Relaxed point defects in NbMoO4 (Cmmm)

Each is one defect in a periodic cell, named by the atoms that it adds and removes. Nearby atoms may have rearranged, and its site needn't be the most stable one. Unless it was free, the lattice is the bulk crystal's, which may come from another functional.

One O vacancy (Mo16Nb16O63), relaxed in r2SCAN+U:
95
Lattice="6.7382 6.8171 6.2529 6.7382 -6.8171 6.2529 6.7382 -6.8171 -6.2529" pbc="T T T"
O 6.78 -5.579 -4.678
O 8.693 -6.899 -3.102
Nb 10.109 -10.096 -2.94
Nb 3.369 -3.277 -2.924
O 6.74 -5.524 -1.679
O 10.117 -4.649 -1.616
Mo 6.736 -3.392 -1.603
O 10.108 -8.903 -1.474
Mo 10.116 -6.776 -1.541
O 3.365 -2.085 -1.463
O 10.095 -2.106 -1.477
Nb 13.35 -13.468 -0.1
O 12.051 -10.33 -0.052
Nb 6.746 -6.619 -0.121
O 5.321 -3.514 -0.054
O 8.144 -3.517 -0.046
O 12.068 -3.481 -0.043
O 8.692 -6.695 0.052
O 11.523 -6.713 0.054
Nb 10.109 -3.6 0.083
O 13.524 -1.287 1.436
Mo 13.474 -10.25 1.533
O 10.106 -8.951 1.525
O 13.464 -8.133 1.473
Mo 6.737 -3.43 1.535
Mo 13.487 -3.426 1.526
O 10.095 -2.151 1.501
O 3.368 -2.139 1.524
O 6.738 -1.315 1.473
Mo 3.314 0.023 1.489
Mo 10.112 -6.821 1.609
O 6.742 -5.567 1.64
O 13.473 -5.551 1.61
O 10.116 -4.699 1.637
Mo 10.068 -0.029 1.625
O 6.751 1.266 1.609
Nb 13.44 -6.949 2.952
Nb 13.501 -0.202 3.027
Nb 6.703 -0.125 2.95
O 12.05 -10.142 3.067
O 14.888 -10.13 3.083
O 5.318 -3.321 3.081
O 8.151 -3.311 3.084
O 12.072 -3.282 3.073
O 14.897 -3.302 3.077
Nb 16.849 -10.012 3.198
O 8.69 -6.895 3.21
O 11.521 -6.917 3.175
O 15.42 -6.926 3.159
Nb 10.107 -3.198 3.22
O 4.802 -0.091 3.195
O 8.685 -0.105 3.196
O 11.539 -0.11 3.158
O 13.486 -5.504 4.596
O 10.118 -4.666 4.586
O 16.836 -4.674 4.647
O 6.744 1.322 4.611
O 10.109 2.137 4.646
O 13.476 -8.084 4.734
Mo 16.807 -6.806 4.693
O 6.77 -5.508 4.666
Mo 6.737 -3.384 4.662
Mo 13.476 -3.387 4.661
O 6.737 -1.265 4.748
O 13.494 -1.245 4.748
Mo 10.11 0.005 4.728
Mo 6.754 3.442 4.667
Mo 10.058 -6.759 4.823
O 10.11 -2.121 4.781
Nb 13.484 -6.69 6.076
Nb 6.742 0.13 6.08
O 8.156 -3.519 6.21
O 12.053 -3.534 6.208
O 14.897 -3.495 6.197
O 8.172 3.31 6.203
O 11.552 -6.712 6.309
O 15.428 -6.731 6.308
O 18.227 -6.732 6.287
Nb 10.095 -3.688 6.336
O 8.694 0.082 6.311
O 11.542 0.095 6.307
Nb 16.839 -3.519 6.446
Nb 10.113 3.289 6.448
O 13.496 -1.299 7.729
Mo 13.478 -3.427 7.781
O 10.111 -2.178 7.751
Mo 10.113 -0.042 7.846
O 16.836 -4.727 7.898
O 10.113 2.088 7.911
O 10.125 -4.703 7.962
O 12.08 -3.281 9.348
O 14.901 -3.302 9.324
Nb 13.499 -0.177 9.25
O 11.542 -0.111 9.452
O 13.529 -1.24 11.049
